Relaxed structures: P-4m2 Si3Ge(112) [diamond structure (110)] on Fm-3m CeO2(110)

1 cell of Si3Ge(112) on 2 of CeO2(110), with [1-10] along [001]; the film is strained by −0.9% and −1.1% in the plane and +0.6% along its normal. The learned potential PET-MAD placed the film on the substrate, for up to three pairs of terminations. DFT then relaxed up to 6 Å on each side of the interface, with the rest of the substrate held and the rest of the film rigid, and the same atoms of each slab alone.

The strained slab of P-4m2 Si3Ge(112) [diamond structure (110)] alone (Ge12H4Si36), relaxed in r2SCAN+rVV10:
52
Lattice="0 5.4222 0 -7.6681 0 0 0 0 38.4" pbc="T T F"
Ge -0.403 3.571 7.66
Si -4.188 3.394 7.917
Si -2.233 2.3 8.542
Si -6.186 2.361 8.513
Si -4.185 4.637 9.926
Ge -6.158 0.543 10.002
Si -2.257 0.532 10.037
Si -0.397 4.527 9.964
Ge -4.208 3.301 11.935
Si -6.139 1.904 11.99
Si -2.273 1.904 11.968
Si -0.37 3.265 11.954
Ge -2.277 0.545 13.928
Si -6.126 0.557 13.914
Si -4.231 4.619 13.936
Si -0.341 4.591 13.905
Si -6.101 1.88 15.856
Si -2.322 1.908 15.887
Si -4.218 3.268 15.864
Ge -0.369 3.256 15.879
Ge -6.129 0.545 17.83
Si -2.31 0.557 17.815
Si -4.193 4.591 17.807
Si -0.414 4.619 17.837
Si -6.175 1.908 19.788
Si -2.285 1.88 19.757
Ge -4.221 3.256 19.78
Si -0.402 3.268 19.765
Ge -2.313 0.545 21.731
Si -6.162 0.557 21.716
Si -4.266 4.619 21.739
Si -0.377 4.591 21.708
Si -6.137 1.88 23.659
Si -2.358 1.908 23.689
Si -4.254 3.268 23.667
Ge -0.405 3.256 23.682
Ge -6.153 0.546 25.628
Si -2.331 0.56 25.612
Si -4.215 4.602 25.598
Si -0.436 4.617 25.639
Si -2.3 1.89 27.547
Si -6.18 1.91 27.582
Ge -4.233 3.271 27.577
Si -0.41 3.266 27.554
Ge -2.303 0.541 29.503
Si -6.171 0.551 29.487
Si -4.261 4.647 29.519
Si -0.38 4.593 29.485
H -6.202 1.426 30.701
H -2.274 1.47 30.727
H -4.261 3.746 30.71
H -0.368 3.703 30.685
